Relaxed point defects in InAl3P4 (P-43m)

Each is one defect in a periodic cell, named by the atoms that it adds and removes. Nearby atoms may have rearranged, and its site needn't be the most stable one. Unless it was free, the lattice is the bulk crystal's, which may come from another functional.

Cu in place of one Al atom (Al17CuIn6P24, charge -2), relaxed in r2SCAN:
48
Lattice="-5.5804 -5.5804 5.5804 -5.5804 5.5804 5.5804 -5.5804 0 -11.1607" pbc="T T T"
P -7.036 -1.442 -9.702
Al -8.348 0.022 -8.315
P -7.009 1.498 -7.084
P -9.705 -1.465 -7.022
In -5.64 0.026 -5.622
Al -8.348 2.735 -5.613
Al -8.396 -2.845 -5.546
In -11.197 -0.047 -5.534
P -9.737 -4.083 -4.076
P -12.589 -1.502 -4.077
P -7.042 -1.457 -4.123
P -9.71 1.447 -4.121
Cu -11.164 -2.797 -2.792
Al -5.597 -2.787 -2.796
Al -8.405 -0.032 -2.754
Al -2.792 0.018 -2.789
Al -11.164 2.78 -2.79
P -7.043 -4.127 -1.456
P -9.73 -1.504 -1.503
P -4.127 -1.453 -1.457
P -12.617 1.446 -1.458
P -7.036 1.462 -1.456
P -9.708 4.135 -1.462
In -11.125 -0.047 -0.051
Al -8.403 -2.75 -0.032
In -16.682 0.026 0.036
In -5.583 0.007 0.008
Al -8.381 2.802 -0.006
P -9.71 -4.129 1.442
P -12.619 -1.461 1.44
P -7.04 -1.455 1.465
P -9.716 1.461 1.452
P -4.12 1.453 1.459
P -7.035 4.131 1.457
Al -13.976 0.023 2.735
Al -11.166 -2.786 2.772
Al -5.582 -2.787 2.81
Al -8.372 0.018 2.791
Al -5.569 2.793 2.795
P -7.037 -4.128 4.142
P -9.703 -1.458 4.116
P -7.029 1.462 4.13
P -4.121 4.119 4.121
Al -8.34 -2.748 5.616
In -11.158 0.008 5.57
Al -8.364 2.801 5.59
P -9.709 1.461 7.04
Al -8.339 -0.034 8.334

Cu in place of one Al atom (Al17CuIn6P24, atomic moments summing to 1.2 μB), relaxed in r2SCAN:
48
Lattice="-5.5804 -5.5804 5.5804 -5.5804 5.5804 5.5804 -5.5804 0 -11.1607" pbc="T T T"
P -7.05 -1.438 -9.684
P -7.075 1.528 -7.094
P -9.709 -1.464 -7.019
In -5.567 0.062 -5.655
Al -8.344 -2.79 -5.575
Al -8.399 2.791 -5.585
In -11.172 -5.515 -5.509
In -11.175 -0.068 -5.516
P -6.998 -1.423 -4.165
P -9.669 -4.051 -4.061
P -9.717 1.444 -4.12
P -12.653 -1.521 -4.043
Cu -11.163 -2.814 -2.794
Al -8.354 -0.009 -2.813
Al -2.791 0.006 -2.79
Al -11.164 2.794 -2.79
P -6.999 -4.125 -1.465
P -9.672 -1.527 -1.535
P -4.117 -1.462 -1.463
P -12.61 1.446 -1.46
P -7.039 1.455 -1.467
P -9.691 4.139 -1.48
In -11.148 -0.068 -0.069
Al -8.346 -2.799 -0.022
In -5.589 -0.006 -0.012
Al -8.373 2.794 -0.012
P -9.696 -4.115 1.439
P -12.614 -1.463 1.438
P -9.702 1.422 1.419
P -7.037 -1.456 1.452
P -4.167 1.455 1.466
P -7.043 4.122 1.463
Al -11.158 -2.793 2.78
Al -5.589 -2.792 2.8
Al -13.92 0.016 2.778
Al -8.372 -0.007 2.791
Al -2.821 0.017 2.801
Al -11.142 2.79 2.756
Al -5.604 2.79 2.825
P -7.049 -4.113 4.145
P -9.706 -1.461 4.127
P -7.043 1.423 4.165
P -4.166 4.155 4.165
Al -8.398 -2.796 5.607
In -11.152 -0.006 5.587
Al -8.372 2.793 5.595
P -9.708 1.456 7.05
Al -8.391 -0.008 8.392

Cu in place of one Al atom (Al17CuIn6P24, charge +2, atomic moments summing to 1.1 μB), relaxed in r2SCAN:
48
Lattice="-5.5804 -5.5804 5.5804 -5.5804 5.5804 5.5804 -5.5804 0 -11.1607" pbc="T T T"
P -7.045 -1.427 -9.68
P -7.088 1.587 -7.089
P -9.69 -1.453 -7.028
P -9.758 4.159 -6.98
In -5.535 0.087 -5.652
Al -8.312 -2.767 -5.614
In -11.206 -5.495 -5.52
In -11.165 -0.085 -5.53
Al -8.429 2.822 -5.548
P -6.993 -1.417 -4.18
P -9.667 -3.995 -4.072
P -12.67 -1.587 -4.053
P -9.732 1.425 -4.113
Cu -11.162 -2.801 -2.79
Al -8.351 -0.024 -2.829
Al -2.79 -0.007 -2.793
Al -11.163 2.8 -2.79
Al -5.596 2.785 -2.798
Al -13.975 -0.029 -2.746
P -6.991 -4.104 -1.461
P -9.66 -1.586 -1.522
P -4.109 -1.466 -1.46
P -12.592 1.426 -1.468
P -7.055 1.448 -1.471
P -9.696 4.152 -1.483
In -11.151 -0.08 -0.05
Al -8.314 -2.819 0.029
In -5.595 -0.024 -0.027
Al -8.372 2.795 -0.015
P -12.631 -1.448 1.45
P -9.687 1.414 1.412
P -9.698 -4.107 1.46
P -7.02 -1.454 1.467
P -4.177 1.474 1.46
P -7.046 4.117 1.462
Al -11.129 2.791 2.744
Al -5.568 -2.795 2.795
Al -13.921 0.034 2.807
Al -8.371 -0.019 2.792
Al -2.822 0.033 2.766
Al -5.62 2.787 2.838
P -7.048 -4.106 4.12
P -9.722 -1.458 4.112
P -7.056 1.409 4.178
Al -8.429 -2.821 5.552
In -11.147 -0.019 5.6
Al -8.372 2.79 5.602
P -9.689 1.443 7.056

Cu in place of one Al atom (Al17CuIn6P24, charge +4), loosely relaxed in r2SCAN:
48
Lattice="-5.5804 -5.5804 5.5804 -5.5804 5.5804 5.5804 -5.5804 0 -11.1607" pbc="T T T"
P -7.056 -1.413 -9.637
P -7.133 1.599 -7.108
P -9.706 -1.407 -7.029
P -9.807 4.217 -6.922
In -5.502 0.184 -5.8
Al -8.251 -2.702 -5.717
Al -8.468 2.821 -5.576
In -11.196 -0.1 -5.506
P -6.873 -1.366 -4.335
P -9.523 -3.931 -4.09
P -9.724 1.387 -4.121
P -4.197 1.406 -4.04
Al -8.231 -0.041 -2.991
Cu -11.273 -2.919 -2.915
Al -5.491 -2.636 -2.876
Al -11.119 2.812 -2.825
Al -14.011 -0.034 -2.723
Al -2.814 -0.011 -2.708
Al -5.65 2.747 -2.737
P -9.107 -2.461 -2.218
P -7.316 -3.753 -1.654
P -12.574 1.436 -1.543
P -7.114 1.377 -1.458
P -9.677 4.149 -1.501
P -4.125 -1.447 -1.382
In -5.605 0.015 0.013
Al -8.387 2.794 -0.035
In -0.14 0.118 0.082
In -11.371 0.199 0.204
Al -8.214 -2.976 0.389
P -12.62 -1.513 1.448
P -7.034 -1.382 1.537
P -9.673 1.466 1.465
P -4.229 1.504 1.481
P -7.121 4.106 1.506
Al -13.94 -0.047 2.744
Al -2.866 0.064 2.752
Al -5.593 -2.761 2.851
Al -8.405 0.022 2.859
Al -5.641 2.796 2.895
P -7.099 -4.051 4.149
P -9.795 -1.432 4.112
P -7.081 1.417 4.227
Al -8.48 -2.79 5.601
Al -8.368 2.81 5.636
In -11.03 -0.155 5.831
P -7.14 -1.566 7.141
P -9.71 1.498 7.103

Cu in place of one Al atom (Al17CuIn6P24, charge -1, atomic moments summing to 0.6 μB), relaxed in r2SCAN:
48
Lattice="-5.5804 -5.5804 5.5804 -5.5804 5.5804 5.5804 -5.5804 0 -11.1607" pbc="T T T"
P -7.03 -1.424 -9.693
Al -8.355 0.058 -8.348
P -7.042 1.553 -7.053
P -9.677 -1.447 -7.036
Al -8.348 -2.819 -5.592
In -5.607 0.06 -5.624
Al -8.395 2.767 -5.567
In -11.132 -5.521 -5.544
In -11.185 -0.074 -5.539
P -9.705 -4.032 -4.11
P -12.624 -1.551 -4.104
P -7.017 -1.448 -4.149
P -9.726 1.424 -4.11
Cu -11.163 -2.799 -2.793
Al -13.929 -0.058 -2.802
Al -8.397 -0.058 -2.777
Al -2.792 0.005 -2.79
Al -11.162 2.787 -2.79
Al -5.609 2.792 -2.804
P -9.704 -1.553 -1.474
P -4.12 -1.46 -1.453
P -12.598 1.424 -1.471
P -7.056 1.44 -1.464
P -9.71 4.154 -1.47
P -7.022 -4.114 -1.447
Al -8.363 -2.775 0.011
In -11.133 -0.071 -0.043
In -5.589 -0.002 0.001
Al -8.384 2.801 -0.017
P -9.709 1.444 1.435
P -4.143 1.464 1.448
P -9.708 -4.12 1.46
P -7.024 -1.457 1.477
P -12.643 -1.443 1.455
P -7.041 4.123 1.454
Al -5.558 -2.788 2.805
Al -8.372 0.009 2.792
Al -13.968 0.059 2.764
Al -11.157 2.792 2.775
Al -5.59 2.788 2.806
P -7.038 -4.12 4.122
P -9.72 -1.46 4.104
P -4.147 4.127 4.146
P -7.037 1.442 4.152
Al -8.383 -2.776 5.571
In -11.153 0 5.577
Al -8.362 2.8 5.602
P -9.69 1.441 7.049

Cu in place of one Al atom (Al17CuIn6P24, charge +1, atomic moments summing to 0.6 μB), relaxed in r2SCAN:
48
Lattice="-5.5804 -5.5804 5.5804 -5.5804 5.5804 5.5804 -5.5804 0 -11.1607" pbc="T T T"
P -7.042 -1.416 -9.671
P -7.099 1.594 -7.069
P -9.685 -1.445 -7.026
P -9.758 4.166 -6.972
In -5.54 0.098 -5.655
Al -8.3 -2.769 -5.616
In -11.195 -5.482 -5.507
In -11.168 -0.091 -5.514
Al -8.435 2.819 -5.537
P -6.982 -1.413 -4.181
P -9.643 -3.989 -4.082
P -9.734 1.427 -4.106
P -12.662 -1.573 -4.045
Cu -11.16 -2.848 -2.791
Al -8.352 -0.027 -2.826
Al -2.789 -0.001 -2.786
Al -11.159 2.807 -2.786
Al -5.595 2.786 -2.792
Al -13.968 -0.026 -2.745
P -6.977 -4.112 -1.454
P -9.662 -1.576 -1.523
P -4.109 -1.465 -1.455
P -12.583 1.428 -1.466
P -7.056 1.441 -1.47
P -9.691 4.162 -1.483
In -11.146 -0.09 -0.062
Al -8.313 -2.814 0.01
In -5.592 -0.009 -0.014
Al -8.372 2.799 -0.017
P -9.691 1.415 1.413
P -9.691 -4.1 1.458
P -7.023 -1.456 1.464
P -12.629 -1.442 1.456
P -4.183 1.467 1.462
P -7.044 4.121 1.464
Al -5.565 -2.791 2.798
Al -8.37 -0.016 2.795
Al -13.911 0.052 2.805
Al -2.823 0.052 2.78
Al -11.125 2.795 2.754
Al -5.616 2.794 2.837
P -7.048 -4.098 4.131
P -9.715 -1.462 4.123
P -7.048 1.413 4.181
Al -8.424 -2.814 5.581
In -11.142 -0.007 5.598
Al -8.365 2.798 5.611
P -9.684 1.442 7.062

Cu in place of one Al atom (Al17CuIn6P24, charge +3, atomic moments summing to 0.6 μB), loosely relaxed in r2SCAN:
48
Lattice="-5.5804 -5.5804 5.5804 -5.5804 5.5804 5.5804 -5.5804 0 -11.1607" pbc="T T T"
P -7.05 -1.416 -9.641
P -7.127 1.548 -7.086
P -9.786 4.213 -6.925
In -5.501 0.162 -5.781
Al -8.275 -2.701 -5.682
Al -8.456 2.779 -5.578
P -6.854 -1.379 -4.349
P -9.717 1.377 -4.107
P -9.546 -3.939 -4.048
P -12.668 -1.519 -4.041
P -4.19 1.401 -4.034
Al -8.242 -0.108 -2.984
Cu -11.286 -2.926 -2.893
Al -5.493 -2.64 -2.889
Al -11.119 2.802 -2.822
Al -2.811 -0.011 -2.707
Al -5.647 2.743 -2.74
P -9.127 -2.411 -2.125
P -7.296 -3.751 -1.658
P -12.599 1.448 -1.534
P -7.114 1.363 -1.47
P -9.667 4.148 -1.507
P -4.127 -1.447 -1.388
In -5.6 0.024 0.021
Al -8.383 2.787 -0.046
In -11.373 0.19 0.186
Al -8.301 -2.928 0.331
P -12.62 -1.517 1.443
P -7.05 -1.398 1.519
P -9.67 1.459 1.453
P -4.206 1.499 1.49
P -7.118 4.118 1.487
Al -13.928 -0.038 2.747
Al -5.606 -2.766 2.85
Al -2.858 0.041 2.792
Al -8.397 0.021 2.851
Al -5.63 2.815 2.875
P -9.791 -1.433 4.113
P -4.15 -1.426 4.14
P -7.101 -4.056 4.16
P -7.076 1.447 4.196
Al -8.453 -2.761 5.629
In -5.633 -0.057 5.633
Al -8.364 2.815 5.629
In -5.694 -5.449 5.68
In -11.064 -0.11 5.788
P -9.717 1.503 7.093
Al -8.416 -0.04 8.407

Ni in place of one In atom (Al18In5NiP24, charge -1, atomic moments summing to 1.5 μB), loosely relaxed in r2SCAN:
48
Lattice="-5.5804 -5.5804 5.5804 -5.5804 5.5804 5.5804 -5.5804 0 -11.1607" pbc="T T T"
Al -8.358 -0.001 -8.378
P -7.051 1.477 -7.027
Al -8.437 -2.855 -5.584
In -5.595 0 -5.575
Al -8.402 2.859 -5.61
P -9.872 -4.283 -4.298
P -12.614 -1.454 -4.124
P -7.071 -1.482 -4.141
P -9.707 1.485 -4.138
Al -11.155 -2.859 -2.859
Al -5.588 -2.784 -2.795
Al -8.378 0.007 -2.806
Al -11.181 2.865 -2.844
Al -2.73 0.026 -2.723
P -7.055 -4.133 -1.484
P -9.702 -1.489 -1.495
P -4.13 -1.444 -1.456
P -12.611 1.488 -1.494
P -9.702 4.142 -1.465
P -15.35 -1.299 -1.382
P -7.034 1.45 -1.447
In -11.162 0 -0.051
Al -8.37 -2.796 -0.001
In -5.574 -0.001 0.04
Al -8.368 2.807 -0.002
P -12.607 -1.44 1.449
P -1.38 -1.285 1.37
P -9.707 1.45 1.443
P -9.688 -4.135 1.48
P -7.034 -1.486 1.489
P -4.13 1.485 1.489
P -7.033 4.148 1.457
Al -14.01 0.026 2.717
Al -11.153 -2.783 2.79
Al -8.361 0.007 2.801
Al -5.559 2.862 2.834
Al -5.585 -2.86 2.854
P -9.667 -1.483 4.135
P -4.123 -1.456 4.116
P -7.032 1.485 4.133
P -6.874 -4.281 4.297
Al -8.305 -2.854 5.58
In -11.141 0.004 5.565
In -5.578 0.002 5.576
Al -8.332 2.862 5.605
Ni -5.574 5.457 5.569
P -9.685 1.478 7.023
Al -8.378 -0.002 8.372

Ni in place of one In atom (Al18In5NiP24, charge +1, atomic moments summing to 1.4 μB), loosely relaxed in r2SCAN:
48
Lattice="-5.5804 -5.5804 5.5804 -5.5804 5.5804 5.5804 -5.5804 0 -11.1607" pbc="T T T"
Al -8.377 0.045 -8.358
P -7.081 1.495 -6.999
Al -8.399 -2.851 -5.626
In -5.614 -0.007 -5.563
Al -8.405 2.877 -5.545
P -9.834 -4.326 -4.251
P -12.616 -1.464 -4.12
P -7.087 -1.505 -4.141
P -9.706 1.477 -4.136
Al -11.194 -2.853 -2.822
Al -8.376 -0.009 -2.805
Al -2.791 -0.026 -2.787
Al -5.57 2.776 -2.782
Al -11.118 2.875 -2.841
P -7.042 -4.138 -1.475
P -9.697 -1.511 -1.504
P -4.157 -1.44 -1.465
P -7.041 1.438 -1.452
P -12.585 1.496 -1.52
P -9.702 4.147 -1.441
P -15.399 -1.23 -1.334
In -11.135 -0.002 -0.054
Al -8.369 -2.816 -0.002
In -5.598 -0.005 0.044
Al -8.368 2.784 -0.003
P -1.342 -1.225 1.331
P -9.694 1.439 1.45
P -7.034 4.152 1.433
P -9.699 -4.139 1.469
P -7.039 -1.51 1.498
P -12.58 -1.435 1.455
P -4.157 1.495 1.513
Al -5.547 -2.856 2.816
Al -13.947 -0.026 2.78
Al -8.362 -0.01 2.799
Al -11.17 2.775 2.774
Al -5.618 2.876 2.831
P -9.652 -1.508 4.134
P -4.121 -1.469 4.111
P -7.031 1.477 4.129
P -6.916 -4.327 4.255
Al -8.33 2.877 5.536
Ni -5.578 -5.569 5.577
Al -8.339 -2.851 5.621
In -11.121 -0.005 5.551
In -5.578 0.009 5.575
P -9.656 1.495 6.997
Al -8.361 0.04 8.351

Ni in place of one In atom (Al18In5NiP24, charge +3), loosely relaxed in r2SCAN:
48
Lattice="-5.5804 -5.5804 5.5804 -5.5804 5.5804 5.5804 -5.5804 0 -11.1607" pbc="T T T"
P -7.077 1.484 -7.007
Al -8.382 -2.804 -5.661
In -5.608 -0.017 -5.562
Al -8.4 2.827 -5.519
P -9.858 -4.319 -4.312
P -7.087 -1.507 -4.146
P -9.704 1.444 -4.129
Al -11.23 -2.825 -2.814
Al -2.81 -0.067 -2.786
Al -8.371 -0.038 -2.792
Al -11.097 2.84 -2.845
Al -5.575 2.753 -2.781
P -7.069 -4.154 -1.5
P -9.7 -1.531 -1.507
P -4.181 -1.456 -1.462
P -7.051 1.433 -1.458
P -12.597 1.501 -1.52
P -9.715 4.137 -1.451
P -15.447 -1.253 -1.278
In -11.149 -0.019 -0.075
Al -8.377 -2.841 -0.009
In -5.612 -0.016 0.048
Al -8.381 2.769 -0.013
P -1.336 -1.266 1.271
P -12.58 -1.452 1.442
P -9.706 1.431 1.44
P -7.048 4.143 1.429
P -9.691 -4.15 1.478
P -7.051 -1.528 1.486
P -4.173 1.502 1.51
Al -5.534 -2.828 2.794
Al -13.951 -0.07 2.766
Al -8.385 -0.042 2.772
Al -2.793 0.065 2.78
Al -11.188 2.752 2.76
Al -5.673 2.844 2.826
P -9.666 -1.517 4.123
P -4.115 -1.451 4.084
P -7.059 1.441 4.114
P -6.903 -4.324 4.302
In -11.144 -0.023 5.535
Al -8.363 2.823 5.502
Ni -5.596 -5.565 5.583
In -5.587 0.003 5.57
Al -8.375 -2.81 5.651
P -9.691 1.478 6.993
P -7.064 -1.442 7.058
Al -8.386 0.066 8.361

Ni in place of one In atom (Al18In5NiP24, charge -3), loosely relaxed in r2SCAN:
48
Lattice="-5.5804 -5.5804 5.5804 -5.5804 5.5804 5.5804 -5.5804 0 -11.1607" pbc="T T T"
Al -8.283 -0.061 -8.453
P -9.681 -1.461 -7.058
P -7.057 1.47 -7.047
Al -8.457 2.861 -5.657
In -5.597 0.011 -5.596
Al -8.466 -2.877 -5.543
P -9.884 -4.294 -4.3
P -12.433 4.302 -4.303
P -7.057 -1.469 -4.136
P -9.712 1.47 -4.13
Al -11.129 -2.877 -2.884
Al -11.237 2.861 -2.87
Al -5.583 -2.769 -2.778
Al -8.38 0.009 -2.803
Al -2.695 0.061 -2.705
P -7.053 -4.129 -1.469
P -9.715 -1.472 -1.482
P -4.098 -1.451 -1.45
P -12.636 1.468 -1.478
P -7.03 1.461 -1.452
P -9.712 4.128 -1.475
Al -8.371 -2.775 0
In -11.187 0.001 -0.034
In -5.55 0.003 0.024
Al -8.37 2.82 -0.001
P -12.641 -1.448 1.444
P -9.711 1.459 1.448
P -9.69 -4.131 1.466
P -7.021 -1.467 1.474
P -4.101 1.469 1.471
P -7.023 4.132 1.468
Al -14.044 0.062 2.7
Al -11.159 -2.769 2.772
Al -8.359 0.008 2.799
Al -5.61 -2.875 2.878
Al -5.504 2.858 2.864
P -9.68 -1.474 4.129
P -7.028 1.469 4.127
P -6.853 -4.294 4.292
P -4.303 4.299 4.293
Al -8.268 -2.876 5.538
Ni -5.577 -5.577 5.573
In -11.14 0.01 5.584
In -5.577 -0.028 5.575
Al -8.283 2.861 5.653
P -9.684 1.47 7.041
P -7.052 -1.458 7.051
Al -8.454 -0.061 8.445

Ni in place of one In atom (Al18In5NiP24, charge -2, atomic moments summing to 0.9 μB), relaxed in r2SCAN:
48
Lattice="-5.5804 -5.5804 5.5804 -5.5804 5.5804 5.5804 -5.5804 0 -11.1607" pbc="T T T"
P -9.694 -1.472 -7.044
P -7.06 1.479 -7.046
In -11.149 -0.006 -5.586
In -5.596 0.015 -5.598
Al -8.427 2.873 -5.641
Al -8.438 -2.864 -5.55
P -9.82 -4.265 -4.231
P -12.608 -1.464 -4.125
P -7.052 -1.461 -4.143
P -9.7 1.49 -4.133
Al -11.127 -2.858 -2.854
Al -11.211 2.875 -2.866
Al -5.583 -2.768 -2.783
Al -13.978 -0.038 -2.754
Al -8.375 0.014 -2.804
Al -2.726 0.047 -2.746
P -7.024 -4.125 -1.451
P -9.707 -1.461 -1.473
P -4.102 -1.445 -1.463
P -12.62 1.488 -1.486
P -7.027 1.463 -1.454
P -9.706 4.135 -1.476
Al -8.363 -2.777 0.001
Ni -16.71 0 0.006
In -11.174 0.014 -0.031
In -5.558 -0.003 0.022
Al -8.368 2.817 -0.006
P -1.339 -1.272 1.325
P -9.696 -4.123 1.459
P -7.019 -1.474 1.486
P -12.63 -1.436 1.451
P -9.703 1.466 1.452
P -4.119 1.476 1.473
P -7.025 4.129 1.462
Al -2.752 -0.033 2.747
Al -13.995 0.058 2.745
Al -11.153 -2.766 2.775
Al -8.356 0.01 2.8
Al -5.522 2.864 2.848
Al -5.595 -2.88 2.862
P -9.673 -1.472 4.135
P -7.026 1.484 4.126
P -6.906 -4.293 4.257
Al -8.288 -2.868 5.555
In -11.125 0.007 5.595
Al -8.3 2.87 5.626
P -9.662 1.477 7.038
P -9.817 -1.29 9.807

Ni in place of one In atom (Al18In5NiP24, atomic moments summing to 2.1 μB), loosely relaxed in r2SCAN:
48
Lattice="-5.5804 -5.5804 5.5804 -5.5804 5.5804 5.5804 -5.5804 0 -11.1607" pbc="T T T"
Al -8.33 0.019 -8.4
P -7.055 1.483 -7.02
Al -8.409 -2.825 -5.605
In -5.595 -0.001 -5.569
Al -8.411 2.839 -5.572
P -9.84 -4.253 -4.265
P -7.065 -1.485 -4.135
P -12.634 -1.441 -4.105
P -9.703 1.456 -4.126
Al -11.178 -2.829 -2.833
Al -8.369 -0.008 -2.794
Al -11.15 2.842 -2.84
Al -5.575 2.785 -2.788
Al -2.75 -0.003 -2.748
P -7.052 -4.138 -1.484
P -9.701 -1.493 -1.488
P -4.133 -1.451 -1.456
P -12.611 1.488 -1.496
P -9.707 4.137 -1.458
P -7.033 1.444 -1.447
P -15.414 -1.31 -1.322
Al -8.368 -2.807 -0.003
In -11.159 -0.002 -0.047
In -5.574 -0.001 0.036
Al -8.369 2.796 -0.003
P -1.328 -1.31 1.32
P -12.603 -1.447 1.447
P -9.705 1.445 1.442
P -7.03 4.141 1.45
P -9.686 -4.137 1.478
P -7.033 -1.49 1.479
P -4.129 1.488 1.492
Al -13.987 -0.003 2.741
Al -5.563 -2.829 2.826
Al -8.368 -0.009 2.787
Al -11.165 2.784 2.78
Al -5.59 2.843 2.834
P -9.67 -1.489 4.126
P -4.104 -1.445 4.099
P -7.037 1.458 4.121
P -6.901 -4.252 4.261
Ni -5.58 -5.573 5.579
Al -8.328 -2.825 5.601
In -11.139 -0.003 5.557
In -5.579 -0.001 5.575
Al -8.328 2.838 5.568
P -9.686 1.482 7.016
Al -8.409 0.02 8.395

Ni in place of one In atom (Al18In5NiP24, charge +2, atomic moments summing to 0.7 μB), loosely relaxed in r2SCAN:
48
Lattice="-5.5804 -5.5804 5.5804 -5.5804 5.5804 5.5804 -5.5804 0 -11.1607" pbc="T T T"
P -7.071 1.472 -7.017
Al -8.385 -2.826 -5.662
In -5.602 -0.02 -5.564
Al -8.378 2.835 -5.544
P -9.853 -4.323 -4.335
P -7.091 -1.508 -4.154
P -9.703 1.461 -4.148
Al -11.107 2.863 -2.866
Al -11.22 -2.854 -2.844
Al -2.808 -0.062 -2.76
Al -8.379 -0.025 -2.807
Al -5.576 2.761 -2.777
P -7.074 -4.153 -1.506
P -9.704 -1.534 -1.521
P -4.192 -1.459 -1.458
P -7.052 1.429 -1.453
P -12.587 1.503 -1.539
P -9.708 4.14 -1.461
P -15.38 -1.243 -1.302
In -11.141 -0.009 -0.082
Al -8.38 -2.835 -0.009
Al -8.379 2.774 -0.009
In -5.616 -0.009 0.057
P -1.385 -1.238 1.291
P -12.567 -1.454 1.435
P -9.707 1.429 1.437
P -7.049 4.147 1.443
P -9.691 -4.152 1.485
P -7.053 -1.53 1.5
P -4.179 1.502 1.523
Al -13.954 -0.064 2.74
Al -5.548 -2.854 2.825
Al -8.38 -0.025 2.789
Al -2.813 0.048 2.79
Al -11.188 2.759 2.758
Al -5.655 2.862 2.846
P -9.67 -1.509 4.133
P -4.128 -1.459 4.098
P -7.058 1.462 4.133
P -6.923 -4.321 4.328
In -11.153 -0.018 5.54
Al -8.38 2.837 5.527
Al -8.378 -2.825 5.646
In -5.588 0.004 5.571
Ni -5.592 5.54 5.569
P -7.054 -1.452 7.043
P -9.692 1.472 7.005
Al -8.366 0.045 8.353

V in place of one In atom (Al18In5P24V, charge +2), relaxed in r2SCAN:
48
Lattice="-5.5804 -5.5804 5.5804 -5.5804 5.5804 5.5804 -5.5804 0 -11.1607" pbc="T T T"
Al -8.372 0.068 -8.36
P -7.053 1.483 -7.003
Al -8.356 -2.784 -5.637
In -5.589 -0.006 -5.553
Al -8.374 2.806 -5.518
P -9.825 -4.228 -4.245
P -7.059 -1.486 -4.128
P -9.699 1.441 -4.121
Al -11.213 -2.785 -2.783
Al -8.361 -0.018 -2.783
Al -2.798 -0.042 -2.79
Al -11.094 2.808 -2.799
Al -5.576 2.773 -2.781
P -7.05 -4.133 -1.485
P -9.693 -1.498 -1.483
P -4.148 -1.448 -1.454
P -7.039 1.445 -1.451
P -12.594 1.487 -1.491
P -9.703 4.144 -1.445
Al -8.369 -2.82 -0.003
In -11.133 -0.004 -0.037
In -5.601 -0.004 0.026
Al -8.368 2.782 -0.002
P -1.339 -1.323 1.335
P -12.587 -1.443 1.447
P -9.7 1.445 1.445
P -7.032 4.148 1.437
P -9.69 -4.133 1.478
P -7.042 -1.496 1.474
P -4.148 1.486 1.487
Al -5.527 -2.786 2.775
Al -13.94 -0.042 2.783
Al -8.376 -0.019 2.775
Al -11.164 2.773 2.774
Al -5.645 2.809 2.793
P -9.675 -1.489 4.119
P -4.103 -1.443 4.101
P -7.04 1.44 4.116
P -6.917 -4.23 4.241
In -11.144 -0.007 5.541
Al -8.363 2.804 5.513
V -5.582 -5.565 5.581
Al -8.381 -2.784 5.633
In -5.577 0.009 5.575
P -9.687 1.48 7.001
P -7.053 -1.436 7.053
Al -8.365 0.068 8.354
P -9.827 -1.321 9.823

V in place of one In atom (Al18In5P24V, atomic moments summing to 1.8 μB), relaxed in r2SCAN:
48
Lattice="-5.5804 -5.5804 5.5804 -5.5804 5.5804 5.5804 -5.5804 0 -11.1607" pbc="T T T"
Al -8.355 0.015 -8.381
P -7.044 1.471 -7.027
Al -8.382 -2.801 -5.597
In -5.585 -0.002 -5.579
Al -8.386 2.812 -5.573
P -9.771 -4.188 -4.199
P -7.047 -1.468 -4.131
P -9.702 1.454 -4.125
Al -11.17 -2.804 -2.809
Al -8.368 -0.005 -2.793
Al -2.774 -0.002 -2.776
Al -11.152 2.814 -2.814
Al -5.578 2.787 -2.79
P -7.042 -4.129 -1.47
P -9.7 -1.474 -1.473
P -4.128 -1.455 -1.461
P -7.033 1.449 -1.452
P -12.61 1.473 -1.476
P -9.702 4.13 -1.459
P -15.349 -1.38 -1.389
Al -8.369 -2.8 -0.002
In -11.157 -0.002 -0.025
In -5.575 -0.002 0.014
Al -8.368 2.793 -0.003
P -1.392 -1.38 1.385
P -9.703 1.449 1.447
P -9.697 -4.13 1.463
P -7.035 -1.471 1.464
P -12.607 -1.45 1.452
P -4.13 1.474 1.473
P -7.035 4.133 1.451
Al -5.57 -2.804 2.802
Al -13.963 -0.002 2.769
Al -8.369 -0.006 2.786
Al -11.162 2.786 2.782
Al -5.589 2.816 2.808
P -9.689 -1.471 4.123
P -4.114 -1.448 4.11
P -7.038 1.455 4.119
P -6.969 -4.188 4.194
V -5.581 -5.573 5.579
Al -8.355 -2.801 5.592
In -11.151 -0.003 5.567
In -5.579 0.002 5.575
Al -8.352 2.811 5.57
P -7.044 -1.445 7.044
P -9.697 1.469 7.022
Al -8.384 0.016 8.376

V in place of one In atom (Al18In5P24V, charge -2, atomic moments summing to 2.6 μB), relaxed in r2SCAN:
48
Lattice="-5.5804 -5.5804 5.5804 -5.5804 5.5804 5.5804 -5.5804 0 -11.1607" pbc="T T T"
P -7.058 1.462 -7.04
Al -8.408 -2.844 -5.571
In -5.596 0.006 -5.599
Al -8.398 2.843 -5.612
P -9.742 -4.206 -4.164
P -7.05 -1.458 -4.137
P -9.708 1.48 -4.135
Al -11.145 -2.844 -2.829
Al -5.588 -2.779 -2.79
Al -13.96 -0.029 -2.779
Al -8.38 0.013 -2.808
Al -2.769 0.026 -2.777
Al -11.188 2.839 -2.822
P -9.702 -1.461 -1.474
P -4.123 -1.449 -1.468
P -12.614 1.458 -1.476
P -7.035 1.458 -1.457
P -9.699 4.128 -1.461
P -7.025 -4.122 -1.447
Al -8.366 -2.78 -0.001
In -11.167 -0.002 -0.023
In -5.569 0.002 0.011
Al -8.371 2.799 -0.002
P -9.714 -4.121 1.443
P -1.42 -1.377 1.418
P -7.031 -1.455 1.468
P -12.614 -1.446 1.461
P -9.708 1.456 1.452
P -4.127 1.461 1.471
P -7.04 4.131 1.452
Al -11.155 -2.78 2.784
Al -5.591 -2.846 2.821
Al -13.97 0.026 2.771
Al -8.358 0.014 2.802
Al -2.778 -0.028 2.772
Al -5.554 2.842 2.818
P -9.686 -1.462 4.127
P -4.125 -1.476 4.121
P -7.03 1.479 4.131
P -6.993 -4.207 4.157
Al -8.329 -2.844 5.564
In -11.14 0.003 5.588
In -5.576 -0.013 5.574
Al -8.342 2.841 5.606
V -5.583 5.576 5.581
P -7.029 -1.472 7.029
P -9.68 1.459 7.033
P -9.742 -1.371 9.74
